Relaxed structures from a DFT study of V on Si's site at the C core of the basal 30° Shockley partial in SiC (P63mc)

They can include metastable forms and reference structures, such as a clean host or a free molecule. Learned potentials proposed many of the starting structures, and made any amorphous part.

The defect in the dipole's cell (C448Si447V, charge +1), relaxed in r2SCAN:
896
Lattice="19.1785 -20.1684 -0.681 18.2296 20.1684 0.7312 0 0 12.3107" pbc="T T T"
Si 17.152 0.31 0.035
Si 20.82 -2.199 0.135
C 15.398 -0.33 0.092
Si 11.892 0.24 0.063
C 17.268 -17.957 0.19
Si 20.827 -17.331 0.193
C 20.884 -15.441 0.247
C 20.898 -5.353 0.243
Si 19.107 -4.729 0.231
C 19.053 -2.833 0.161
C 24.433 -2.8 0.187
Si 15.496 -2.222 0.196
Si 26.209 -2.137 0.198
C 15.551 -15.434 0.285
Si 19.109 -14.808 0.259
C 19.14 -12.913 0.29
C 24.499 -12.924 0.314
Si 15.584 -12.288 0.324
Si 20.922 -12.287 0.291
C 15.592 -10.403 0.325
C 20.932 -10.397 0.303
Si 17.369 -9.772 0.302
Si 22.712 -9.76 0.324
C 17.362 -7.879 0.285
C 22.706 -7.86 0.318
Si 15.583 -7.262 0.299
Si 20.918 -7.243 0.285
C 15.564 -5.375 0.272
Si 13.784 -4.759 0.311
Si 24.474 -4.696 0.279
C 13.744 -2.863 0.276
Si 10.252 -2.324 0.331
C 13.805 -12.903 0.364
C 10.257 -10.389 0.426
C 26.288 -10.404 0.385
Si 12.037 -9.775 0.375
C 12.034 -7.891 0.356
Si 10.254 -7.287 0.416
Si 26.285 -7.211 0.393
C 10.25 -5.412 0.418
C 26.281 -5.3 0.36
Si 28.07 -9.767 0.453
C 28.067 -7.857 0.478
Si 8.48 -4.787 0.491
Si 29.895 -4.699 0.544
C 8.488 -2.902 0.524
Si 8.664 0.222 0.544
C 31.673 -5.351 0.597
C 29.94 -2.802 0.604
Si 4.994 -2.223 0.643
C 3.219 -2.844 0.661
Si 31.753 -2.192 0.689
C 5.072 -0.327 0.739
C 31.88 -0.297 0.836
Si 3.319 0.312 0.771
Si 35.418 0.321 0.835
Si 30.142 0.344 0.91
C 3.421 2.203 0.869
Si 7.011 2.811 0.919
C 8.845 2.143 0.981
C 30.202 2.242 1.025
Si 33.737 2.846 0.96
C 7.082 4.692 0.997
Si 5.288 5.347 0.964
Si 7.107 7.864 1.043
Si 28.48 2.972 1.142
Si 32.016 5.375 1.069
C 10.694 7.211 1.129
C 28.491 4.828 1.163
Si 10.718 5.303 1.151
Si 26.711 5.421 1.241
C 26.709 7.299 1.232
Si 12.479 7.857 1.212
Si 28.488 7.905 1.172
C 12.466 9.753 1.219
Si 24.927 10.399 1.227
C 24.929 12.282 1.221
Si 12.473 12.923 1.249
C 24.999 2.253 1.317
C 12.508 4.682 1.271
C 23.183 4.753 1.324
Si 16.084 5.352 1.335
Si 21.407 5.373 1.345
C 16.055 7.246 1.288
C 21.385 7.265 1.311
Si 17.832 7.877 1.307
Si 23.155 7.897 1.285
C 17.819 9.766 1.294
C 23.15 9.778 1.265
Si 14.251 10.391 1.264
Si 19.598 10.4 1.293
C 14.253 12.29 1.283
C 19.604 12.293 1.298
Si 17.828 12.915 1.308
Si 23.158 12.908 1.268
C 17.852 14.805 1.338
C 23.174 14.793 1.297
Si 16.08 15.438 1.338
Si 21.408 15.43 1.334
Si 25.075 0.353 1.438
C 14.365 2.189 1.441
C 19.709 2.216 1.431
Si 12.567 2.789 1.393
Si 17.925 2.837 1.433
Si 23.226 2.865 1.374
C 17.868 4.726 1.363
C 16.131 17.334 1.398
Si 17.92 17.964 1.414
C 23.344 -0.297 1.528
Si 19.811 0.32 1.538
C 18.001 19.859 1.492
C 18.062 -0.321 1.579
Si 14.467 0.295 1.61
C 19.929 -17.959 1.717
Si 18.163 -17.328 1.737
C 16.396 -2.846 1.734
C 21.731 -2.822 1.697
Si 18.154 -2.211 1.689
Si 23.503 -2.181 1.691
C 12.671 -0.356 1.703
C 18.214 -15.439 1.792
Si 16.444 -14.805 1.823
Si 21.786 -14.812 1.796
C 21.817 -12.915 1.828
Si 18.25 -12.289 1.834
C 18.26 -10.401 1.84
Si 20.038 -9.767 1.838
C 14.695 -7.88 1.847
C 20.031 -7.871 1.825
Si 18.248 -7.253 1.817
C 18.227 -5.364 1.781
C 23.582 -5.334 1.82
Si 16.444 -4.74 1.794
Si 21.783 -4.717 1.777
C 27.207 -2.722 1.817
Si 12.834 -2.242 1.81
C 16.47 -12.912 1.854
Si 12.924 -12.275 1.913
Si 23.602 -12.29 1.851
C 12.928 -10.396 1.906
C 23.609 -10.395 1.869
Si 14.702 -9.771 1.867
Si 25.392 -9.758 1.915
C 25.388 -7.848 1.921
Si 12.914 -7.267 1.883
Si 23.597 -7.229 1.862
C 12.895 -5.378 1.867
Si 11.115 -4.761 1.941
Si 27.191 -4.654 1.905
C 11.069 -2.829 1.946
Si 9.365 -9.774 1.974
C 9.363 -7.897 1.96
Si 7.59 -7.277 2.019
Si 28.966 -7.223 2.035
C 7.599 -5.398 2.04
C 28.976 -5.319 2.052
Si 5.839 -4.749 2.1
Si 7.668 -2.258 2.104
Si 29.052 -2.159 2.144
Si 32.581 -4.722 2.16
C 5.879 -2.85 2.155
C 32.631 -2.825 2.227
Si 2.345 -2.209 2.211
C 7.838 -0.347 2.172
Si 34.43 -2.201 2.265
C 2.418 -0.313 2.288
Si 0.663 0.319 2.312
Si 6.021 0.29 2.265
Si 27.636 0.551 2.348
C 34.52 -0.306 2.363
Si 32.761 0.329 2.401
C 6.127 2.178 2.435
Si 4.334 2.824 2.424
C 29.274 -0.293 2.454
C 32.844 2.22 2.495
C 4.391 4.715 2.486
Si 9.821 2.759 2.648
Si 31.091 2.862 2.566
C 9.796 4.657 2.638
C 31.125 4.751 2.614
Si 7.998 5.317 2.564
C 8.008 7.223 2.585
C 27.62 2.369 2.705
Si 29.37 5.419 2.694
C 29.377 7.297 2.703
Si 9.793 7.853 2.659
C 9.788 9.754 2.682
Si 11.571 10.394 2.749
Si 25.853 2.918 2.826
C 25.828 4.792 2.799
Si 13.408 5.335 2.813
Si 24.056 5.398 2.846
C 13.378 7.232 2.767
C 24.044 7.283 2.822
Si 15.16 7.869 2.816
Si 20.496 7.885 2.848
Si 25.819 7.904 2.777
C 15.145 9.76 2.809
C 20.487 9.771 2.83
C 25.816 9.779 2.758
Si 16.928 10.396 2.83
Si 22.263 10.403 2.809
C 11.57 12.299 2.773
C 16.932 12.292 2.842
C 22.268 12.292 2.809
Si 15.153 12.916 2.831
Si 20.495 12.915 2.838
C 11.621 2.137 2.909
C 22.358 2.23 2.932
C 15.198 4.715 2.877
C 20.529 4.736 2.897
Si 18.75 5.362 2.895
C 18.722 7.256 2.853
C 15.178 14.808 2.861
C 20.516 14.802 2.867
Si 18.748 15.436 2.886
C 18.794 17.33 2.942
C 26.055 -0.247 2.991
Si 22.449 0.335 3.049
C 17.048 2.206 2.984
Si 15.258 2.827 2.966
Si 20.581 2.848 2.956
C 15.409 -0.335 3.139
C 20.701 -0.311 3.096
Si 17.158 0.31 3.095
C 19.052 -2.833 3.242
Si 20.817 -2.199 3.216
C 17.268 -17.957 3.267
Si 20.831 -17.332 3.267
C 20.886 -15.442 3.325
Si 19.11 -14.808 3.336
C 15.565 -5.376 3.347
C 20.897 -5.353 3.322
Si 19.106 -4.729 3.31
C 13.746 -2.868 3.335
C 24.449 -2.787 3.263
Si 15.497 -2.225 3.262
Si 26.237 -2.117 3.282
Si 11.8 0.249 3.304
C 15.552 -15.434 3.362
C 13.806 -12.903 3.441
C 19.14 -12.913 3.368
C 24.499 -12.923 3.391
Si 15.584 -12.288 3.4
Si 20.923 -12.288 3.368
C 15.593 -10.403 3.399
C 20.932 -10.398 3.38
Si 17.369 -9.772 3.379
Si 22.712 -9.761 3.402
C 12.033 -7.891 3.433
C 17.363 -7.879 3.361
C 22.706 -7.862 3.396
Si 15.584 -7.262 3.376
Si 20.918 -7.243 3.363
C 26.283 -5.3 3.436
Si 13.786 -4.761 3.385
Si 24.48 -4.689 3.357
C 10.257 -10.388 3.504
C 26.288 -10.403 3.463
Si 12.037 -9.774 3.451
Si 28.07 -9.766 3.531
Si 10.253 -7.287 3.484
Si 26.285 -7.21 3.47
C 10.248 -5.413 3.489
C 28.067 -7.856 3.555
Si 8.476 -4.789 3.579
Si 29.893 -4.7 3.627
C 8.475 -2.91 3.635
Si 10.232 -2.317 3.593
C 31.672 -5.351 3.675
C 3.22 -2.843 3.732
C 29.935 -2.804 3.694
Si 4.998 -2.221 3.712
Si 31.747 -2.187 3.774
C 5.085 -0.323 3.78
Si 3.326 0.312 3.827
Si 8.601 0.266 3.83
C 31.86 -0.293 3.932
Si 35.42 0.321 3.913
C 3.427 2.202 3.942
Si 30.102 0.352 4.005
Si 7.035 2.808 4.016
Si 33.737 2.846 4.037
Si 5.295 5.347 4.042
C 8.817 2.143 4.074
C 30.205 2.24 4.109
C 7.082 4.697 4.074
Si 32.017 5.375 4.146
Si 7.109 7.864 4.12
C 10.223 -0.505 4.156
Si 28.475 2.928 4.229
C 28.486 4.804 4.245
Si 10.708 5.308 4.212
C 10.693 7.215 4.206
C 12.508 4.69 4.339
Si 26.713 5.416 4.319
C 26.71 7.296 4.309
Si 12.477 7.858 4.289
Si 28.487 7.907 4.25
C 12.466 9.754 4.297
C 23.15 9.778 4.342
Si 14.251 10.392 4.342
Si 24.927 10.4 4.303
C 24.929 12.284 4.297
Si 12.473 12.924 4.327
Si 23.159 12.909 4.342
C 24.999 2.262 4.391
Si 12.552 2.8 4.443
Si 23.226 2.866 4.449
C 17.868 4.726 4.443
C 23.183 4.755 4.401
Si 16.083 5.351 4.414
Si 21.407 5.374 4.422
C 16.054 7.246 4.367
C 21.385 7.266 4.389
Si 17.831 7.878 4.386
Si 23.155 7.897 4.362
C 17.819 9.766 4.372
Si 19.598 10.4 4.37
C 14.253 12.291 4.36
C 19.604 12.293 4.376
Si 17.828 12.916 4.386
C 17.852 14.805 4.416
C 23.175 14.795 4.368
Si 16.08 15.438 4.415
Si 21.409 15.431 4.408
Si 25.115 0.37 4.499
C 14.365 2.192 4.505
C 19.708 2.215 4.512
Si 17.924 2.836 4.513
C 16.132 17.333 4.476
Si 17.92 17.963 4.492
C 23.364 -0.288 4.589
Si 19.802 0.32 4.618
C 18.002 19.859 4.57
C 18.045 -0.32 4.66
Si 14.544 0.296 4.67
C 19.931 -17.96 4.793
Si 18.164 -17.329 4.814
C 16.385 -2.842 4.814
C 21.735 -2.82 4.772
Si 18.147 -2.21 4.767
Si 23.507 -2.173 4.763
C 12.852 -0.366 4.756
C 18.214 -15.439 4.87
Si 16.444 -14.805 4.901
Si 21.785 -14.809 4.874
C 16.47 -12.911 4.932
C 21.816 -12.913 4.905
Si 18.25 -12.289 4.912
Si 23.603 -12.291 4.929
C 18.259 -10.401 4.917
C 23.61 -10.396 4.947
Si 14.707 -9.777 4.944
Si 20.037 -9.767 4.916
C 14.706 -7.893 4.924
C 20.03 -7.871 4.903
Si 18.246 -7.252 4.895
Si 23.598 -7.229 4.938
C 12.929 -5.418 4.944
C 18.223 -5.363 4.86
C 23.583 -5.335 4.895
Si 16.439 -4.739 4.872
Si 21.785 -4.716 4.853
C 27.198 -2.732 4.898
Si 12.877 -2.264 4.883
Si 12.924 -12.274 4.99
C 12.929 -10.395 4.983
Si 25.393 -9.758 4.992
C 9.365 -7.889 5.038
C 25.389 -7.848 4.998
Si 12.931 -7.287 4.961
Si 11.156 -4.839 5.015
Si 27.189 -4.657 4.983
C 11.169 -3.007 5.016
Si 9.366 -9.771 5.052
Si 7.588 -7.278 5.098
Si 28.965 -7.225 5.113
C 7.59 -5.403 5.119
C 28.973 -5.323 5.131
Si 5.828 -4.756 5.178
Si 32.582 -4.723 5.237
C 5.843 -2.867 5.235
Si 7.601 -2.252 5.189
Si 29.022 -2.148 5.223
C 32.636 -2.828 5.303
Si 2.352 -2.209 5.288
Si 34.432 -2.201 5.341
C 7.615 -0.354 5.278
C 2.437 -0.313 5.362
C 34.526 -0.306 5.438
Si 0.671 0.317 5.388
Si 5.927 0.303 5.358
C 29.162 -0.263 5.515
Si 32.773 0.331 5.47
C 6.101 2.189 5.515
Si 4.329 2.833 5.504
C 32.848 2.221 5.572
Si 31.096 2.864 5.64
C 4.387 4.721 5.563
Si 8.001 5.314 5.637
Si 9.808 2.745 5.69
C 9.798 4.654 5.708
C 31.126 4.752 5.691
C 8.008 7.222 5.663
Si 9.792 7.853 5.735
C 27.592 2.373 5.779
Si 29.372 5.421 5.763
C 13.376 7.23 5.845
C 29.377 7.298 5.777
C 9.788 9.755 5.76
C 25.817 9.781 5.835
Si 11.57 10.394 5.826
C 10.245 -0.515 5.895
Si 25.838 2.929 5.901
C 25.823 4.799 5.878
Si 13.4 5.33 5.889
Si 24.053 5.401 5.924
C 18.723 7.256 5.931
C 24.043 7.286 5.899
Si 15.157 7.868 5.894
Si 20.497 7.886 5.926
Si 25.819 7.905 5.854
C 15.144 9.759 5.887
C 20.487 9.772 5.908
Si 16.927 10.395 5.908
Si 22.264 10.403 5.886
C 11.57 12.299 5.851
C 16.932 12.291 5.92
C 22.269 12.293 5.886
Si 15.153 12.916 5.909
Si 20.496 12.916 5.915
C 15.179 14.807 5.939
C 20.518 14.803 5.944
C 25.949 -0.285 6.048
C 11.64 2.155 5.965
C 22.362 2.23 6.01
Si 15.243 2.824 6.04
Si 20.583 2.848 6.034
C 15.192 4.714 5.956
C 20.531 4.736 5.974
Si 18.751 5.362 5.972
Si 18.749 15.436 5.963
C 18.797 17.331 6.02
Si 22.46 0.336 6.116
Si 27.59 0.555 6.142
C 17.038 2.206 6.064
C 15.398 -0.33 6.248
C 20.71 -0.311 6.169
Si 11.871 0.262 6.206
Si 17.151 0.311 6.192
C 17.268 -17.957 6.345
Si 20.828 -17.331 6.346
C 19.054 -2.833 6.317
C 24.433 -2.8 6.342
Si 20.82 -2.199 6.291
C 15.551 -15.434 6.44
C 20.885 -15.442 6.402
Si 19.109 -14.808 6.413
C 19.14 -12.913 6.445
Si 20.922 -12.288 6.446
C 17.362 -7.879 6.44
Si 20.918 -7.243 6.44
C 15.563 -5.375 6.428
C 20.898 -5.353 6.399
Si 19.107 -4.729 6.386
Si 24.474 -4.696 6.435
C 13.744 -2.862 6.432
Si 15.495 -2.22 6.351
Si 26.209 -2.137 6.353
C 13.805 -12.903 6.519
C 24.5 -12.926 6.469
Si 15.584 -12.288 6.48
C 15.592 -10.403 6.48
C 20.932 -10.397 6.458
C 26.288 -10.404 6.541
Si 12.037 -9.775 6.53
Si 17.369 -9.772 6.457
Si 22.712 -9.761 6.479
C 12.034 -7.892 6.511
C 22.706 -7.861 6.473
Si 15.583 -7.261 6.454
Si 26.285 -7.211 6.549
C 26.281 -5.3 6.515
Si 13.784 -4.758 6.467
Si 10.25 -2.321 6.487
C 10.257 -10.389 6.582
Si 28.07 -9.767 6.609
C 28.067 -7.857 6.634
Si 10.254 -7.287 6.571
C 10.25 -5.413 6.574
Si 8.479 -4.788 6.645
Si 29.895 -4.699 6.699
C 8.486 -2.907 6.68
Si 8.665 0.242 6.732
C 31.673 -5.351 6.752
C 3.218 -2.844 6.816
C 29.94 -2.802 6.759
Si 4.994 -2.224 6.797
Si 31.753 -2.192 6.845
C 5.07 -0.328 6.891
Si 3.319 0.312 6.924
C 31.88 -0.297 6.991
Si 35.418 0.321 6.99
C 3.42 2.203 7.02
Si 30.142 0.344 7.065
C 8.843 2.111 7.137
Si 7.043 2.789 7.085
Si 33.737 2.846 7.115
C 7.088 4.684 7.15
Si 5.298 5.341 7.117
C 30.202 2.243 7.18
Si 32.016 5.375 7.224
Si 7.108 7.863 7.195
Si 28.48 2.972 7.297
C 28.491 4.828 7.319
Si 10.7 5.3 7.281
C 10.69 7.21 7.284
Si 28.488 7.905 7.327
C 12.498 4.684 7.422
Si 26.711 5.421 7.396
C 16.054 7.246 7.444
C 26.709 7.299 7.387
Si 12.474 7.856 7.366
Si 23.155 7.897 7.44
C 12.465 9.753 7.374
C 17.819 9.766 7.449
C 23.15 9.778 7.42
Si 14.25 10.391 7.419
Si 19.598 10.4 7.448
Si 24.927 10.399 7.381
C 14.253 12.29 7.438
C 24.929 12.282 7.375
Si 12.473 12.923 7.405
Si 23.158 12.908 7.422
C 25 2.253 7.472
Si 12.53 2.789 7.517
Si 23.226 2.865 7.529
C 17.868 4.727 7.519
C 23.184 4.754 7.479
Si 16.083 5.352 7.489
Si 21.407 5.374 7.501
C 21.385 7.266 7.467
Si 17.831 7.878 7.463
C 19.604 12.293 7.453
Si 17.828 12.915 7.463
C 17.852 14.805 7.493
C 23.173 14.792 7.451
Si 16.08 15.438 7.493
Si 21.408 15.43 7.488
Si 25.075 0.353 7.594
C 14.341 2.19 7.587
C 19.708 2.216 7.588
Si 17.923 2.838 7.588
C 16.131 17.334 7.554
Si 17.92 17.964 7.569
C 18.001 19.859 7.646
C 18.062 -0.321 7.734
C 23.344 -0.297 7.684
Si 19.811 0.321 7.694
Si 18.154 -2.211 7.844
Si 23.503 -2.181 7.846
Si 14.457 0.297 7.76
C 19.928 -17.959 7.871
Si 18.163 -17.328 7.892
C 18.214 -15.439 7.947
C 18.227 -5.364 7.937
Si 16.443 -4.74 7.949
Si 21.783 -4.717 7.932
C 16.396 -2.846 7.89
C 21.731 -2.822 7.852
C 12.664 -0.351 7.852
Si 16.444 -14.805 7.978
Si 21.786 -14.813 7.95
C 16.47 -12.912 8.009
C 21.817 -12.915 7.983
Si 18.25 -12.289 7.989
Si 23.602 -12.291 8.004
C 18.26 -10.401 7.995
C 23.609 -10.396 8.024
Si 14.702 -9.772 8.022
Si 20.038 -9.767 7.994
C 14.695 -7.88 8.002
C 20.031 -7.871 7.98
Si 12.914 -7.268 8.038
Si 18.248 -7.253 7.972
Si 23.597 -7.229 8.017
C 12.895 -5.379 8.022
C 23.582 -5.334 7.976
C 27.207 -2.722 7.972
Si 12.831 -2.237 7.962
Si 12.924 -12.275 8.069
C 12.928 -10.397 8.061
Si 9.365 -9.775 8.129
Si 25.392 -9.758 8.069
C 9.363 -7.897 8.115
C 25.388 -7.849 8.077
Si 11.115 -4.761 8.096
Si 27.191 -4.654 8.06
C 11.068 -2.831 8.101
Si 7.589 -7.278 8.174
Si 28.966 -7.224 8.191
C 7.597 -5.4 8.195
C 28.976 -5.319 8.207
Si 5.836 -4.753 8.255
Si 32.581 -4.722 8.315
C 5.872 -2.858 8.311
Si 7.659 -2.271 8.258
Si 29.052 -2.159 8.3
C 7.815 -0.379 8.326
C 32.632 -2.826 8.382
Si 2.344 -2.21 8.366
Si 34.43 -2.201 8.42
C 2.417 -0.313 8.441
Si 6.013 0.283 8.419
C 34.52 -0.306 8.518
Si 0.663 0.319 8.467
Si 27.636 0.55 8.503
C 29.274 -0.293 8.61
Si 32.761 0.33 8.556
C 6.109 2.173 8.585
C 32.845 2.22 8.65
Si 4.329 2.822 8.576
C 4.39 4.713 8.639
Si 31.092 2.862 8.721
Si 7.994 5.311 8.712
C 8.006 7.219 8.741
Si 9.779 2.724 8.765
C 9.787 4.639 8.784
C 31.125 4.751 8.769
Si 29.37 5.419 8.85
Si 9.789 7.849 8.81
C 9.787 9.752 8.838
C 27.621 2.369 8.861
C 13.376 7.23 8.921
C 29.377 7.297 8.858
Si 25.819 7.904 8.932
C 25.816 9.779 8.913
Si 11.57 10.392 8.904
C 11.569 12.298 8.929
Si 25.853 2.919 8.981
C 15.192 4.713 9.03
C 25.828 4.792 8.954
Si 13.402 5.333 8.959
Si 18.75 5.362 9.05
Si 24.056 5.398 9.002
C 18.723 7.256 9.009
C 24.044 7.283 8.977
Si 15.158 7.868 8.97
Si 20.496 7.885 9.003
C 15.144 9.759 8.965
C 20.487 9.771 8.985
Si 16.927 10.395 8.986
Si 22.263 10.403 8.964
C 16.932 12.291 8.997
C 22.268 12.291 8.964
Si 15.153 12.916 8.986
Si 20.495 12.915 8.993
C 15.178 14.807 9.017
C 20.516 14.802 9.022
Si 18.748 15.436 9.041
C 26.056 -0.247 9.147
C 11.601 2.134 9.066
C 17.039 2.206 9.137
C 22.358 2.23 9.088
Si 15.245 2.825 9.111
Si 20.581 2.848 9.111
C 20.529 4.737 9.052
C 18.793 17.33 9.098
Si 17.155 0.31 9.248
Si 22.449 0.335 9.204
C 15.406 -0.334 9.291
C 20.701 -0.311 9.251
C 17.268 -17.956 9.422
Si 20.828 -17.332 9.422
C 19.052 -2.834 9.397
C 24.449 -2.787 9.418
Si 15.496 -2.224 9.415
Si 20.817 -2.199 9.371
Si 26.237 -2.117 9.437
Si 11.795 0.247 9.45
C 15.552 -15.434 9.517
C 20.885 -15.442 9.479
Si 19.109 -14.808 9.491
C 19.14 -12.913 9.523
C 24.497 -12.923 9.546
Si 20.922 -12.288 9.523
C 20.931 -10.397 9.535
Si 17.369 -9.772 9.534
C 17.363 -7.879 9.516
Si 15.584 -7.262 9.531
Si 20.918 -7.243 9.518
C 15.564 -5.375 9.502
C 20.897 -5.353 9.478
Si 13.785 -4.761 9.539
Si 19.106 -4.729 9.465
Si 24.48 -4.689 9.512
C 13.745 -2.867 9.487
C 13.806 -12.903 9.597
Si 15.584 -12.288 9.556
C 15.593 -10.403 9.555
C 26.287 -10.405 9.619
Si 12.037 -9.775 9.607
Si 22.712 -9.761 9.557
C 12.034 -7.892 9.588
C 22.705 -7.862 9.551
Si 10.254 -7.289 9.639
Si 26.285 -7.211 9.625
C 10.248 -5.415 9.644
C 26.283 -5.3 9.591
C 10.257 -10.388 9.66
Si 28.07 -9.768 9.686
C 28.067 -7.858 9.711
Si 8.476 -4.795 9.734
Si 10.23 -2.323 9.745
C 31.672 -5.352 9.83
Si 29.893 -4.7 9.782
C 8.473 -2.919 9.79
C 29.936 -2.804 9.849
C 3.217 -2.844 9.888
Si 4.994 -2.225 9.867
Si 31.748 -2.187 9.929
C 5.077 -0.328 9.937
Si 8.576 0.228 9.959
Si 3.321 0.311 9.982
C 31.86 -0.293 10.087
Si 35.42 0.321 10.068
C 3.422 2.202 10.097
Si 30.102 0.353 10.16
C 8.76 2.106 10.198
Si 7 2.802 10.163
Si 33.738 2.846 10.192
C 7.075 4.692 10.227
Si 5.288 5.347 10.194
C 10.215 -0.505 10.306
C 30.205 2.241 10.264
Si 10.706 5.291 10.344
Si 32.017 5.375 10.302
Si 7.106 7.863 10.271
Si 28.475 2.928 10.384
C 28.486 4.804 10.4
C 10.688 7.203 10.361
Si 12.477 7.852 10.444
Si 28.487 7.907 10.405
C 24.999 2.262 10.546
C 12.504 4.687 10.494
Si 26.713 5.416 10.475
C 16.053 7.245 10.521
C 21.385 7.266 10.544
C 26.71 7.296 10.465
Si 17.831 7.877 10.54
Si 23.155 7.897 10.518
C 12.464 9.749 10.452
C 17.818 9.765 10.527
C 23.15 9.778 10.498
Si 14.25 10.39 10.497
Si 19.598 10.399 10.526
Si 24.927 10.4 10.459
C 14.253 12.289 10.516
C 19.604 12.293 10.532
C 24.929 12.283 10.452
Si 12.472 12.923 10.482
Si 17.828 12.915 10.541
Si 23.158 12.908 10.498
C 23.173 14.792 10.525
Si 12.548 2.802 10.582
Si 23.226 2.866 10.604
C 17.866 4.725 10.597
C 23.183 4.755 10.556
Si 16.082 5.35 10.567
Si 21.407 5.374 10.578
C 17.852 14.805 10.571
Si 16.08 15.438 10.571
Si 21.408 15.43 10.564
C 16.132 17.333 10.631
Si 17.92 17.963 10.647
C 23.364 -0.289 10.744
Si 25.115 0.37 10.654
C 14.36 2.189 10.66
C 19.706 2.215 10.666
Si 17.921 2.836 10.665
C 18.002 19.859 10.726
C 18.044 -0.32 10.814
Si 14.544 0.293 10.823
Si 19.801 0.32 10.773
C 19.931 -17.96 10.95
C 21.735 -2.82 10.927
Si 18.147 -2.21 10.922
Si 23.508 -2.173 10.919
C 12.85 -0.369 10.906
Si 18.163 -17.329 10.97
C 18.214 -15.439 11.025
Si 21.782 -14.809 11.029
C 18.223 -5.363 11.015
Si 16.438 -4.739 11.027
Si 21.785 -4.716 11.008
C 16.385 -2.842 10.968
Si 12.878 -2.269 11.035
Si 16.444 -14.805 11.056
C 16.47 -12.911 11.087
C 21.815 -12.913 11.061
Si 12.924 -12.274 11.146
Si 18.25 -12.289 11.067
Si 23.601 -12.29 11.083
C 12.929 -10.395 11.139
C 18.259 -10.401 11.073
C 23.609 -10.395 11.103
Si 14.707 -9.777 11.1
Si 20.037 -9.767 11.071
Si 25.392 -9.758 11.147
C 14.706 -7.893 11.08
C 20.03 -7.871 11.058
Si 12.931 -7.287 11.116
Si 18.246 -7.252 11.05
Si 23.598 -7.229 11.093
C 12.928 -5.418 11.099
C 23.583 -5.335 11.05
Si 27.189 -4.658 11.138
C 27.198 -2.732 11.053
Si 9.366 -9.771 11.207
C 9.365 -7.889 11.194
C 25.388 -7.848 11.154
Si 11.155 -4.84 11.17
C 11.168 -3.007 11.17
Si 7.588 -7.279 11.254
Si 28.965 -7.225 11.268
C 7.59 -5.404 11.276
C 28.973 -5.323 11.286
Si 5.826 -4.76 11.334
Si 7.596 -2.265 11.341
Si 32.582 -4.723 11.392
C 5.84 -2.871 11.391
Si 2.351 -2.21 11.444
Si 29.022 -2.148 11.378
C 7.605 -0.366 11.427
C 32.636 -2.829 11.458
Si 34.432 -2.201 11.497
C 2.436 -0.313 11.519
Si 0.67 0.317 11.545
Si 5.917 0.296 11.512
C 34.527 -0.306 11.593
Si 32.773 0.331 11.625
C 29.162 -0.263 11.671
C 6.089 2.186 11.672
C 32.848 2.221 11.727
Si 4.316 2.833 11.659
C 4.384 4.721 11.719
V 9.831 2.703 11.805
Si 31.096 2.864 11.795
C 31.127 4.752 11.846
Si 7.974 5.315 11.79
C 8.005 7.22 11.818
C 27.592 2.373 11.934
C 9.787 4.657 11.881
Si 29.372 5.421 11.919
C 29.378 7.298 11.933
Si 9.792 7.848 11.89
C 9.787 9.75 11.915
C 10.252 -0.506 12.032
C 25.823 4.799 12.033
Si 13.403 5.329 12.045
C 13.376 7.227 12
Si 15.159 7.867 12.048
Si 25.819 7.905 12.009
C 15.144 9.758 12.042
C 25.817 9.781 11.99
Si 11.57 10.392 11.981
Si 22.263 10.403 12.042
C 11.569 12.298 12.007
C 22.269 12.293 12.042
Si 25.838 2.929 12.056
C 15.193 4.712 12.111
C 20.53 4.736 12.129
Si 18.75 5.362 12.127
Si 24.053 5.401 12.079
C 18.723 7.256 12.086
C 24.043 7.286 12.054
Si 20.496 7.885 12.081
C 20.487 9.771 12.063
Si 16.927 10.395 12.063
C 16.932 12.291 12.075
Si 15.153 12.915 12.064
Si 20.496 12.915 12.07
C 15.179 14.806 12.094
C 20.518 14.803 12.1
Si 18.749 15.436 12.119
C 25.948 -0.285 12.203
C 11.704 2.138 12.158
C 17.04 2.206 12.218
C 22.362 2.23 12.164
Si 15.247 2.824 12.196
Si 20.582 2.847 12.188
C 18.797 17.331 12.176
C 20.709 -0.311 12.324
Si 22.46 0.336 12.271
Si 27.59 0.555 12.297
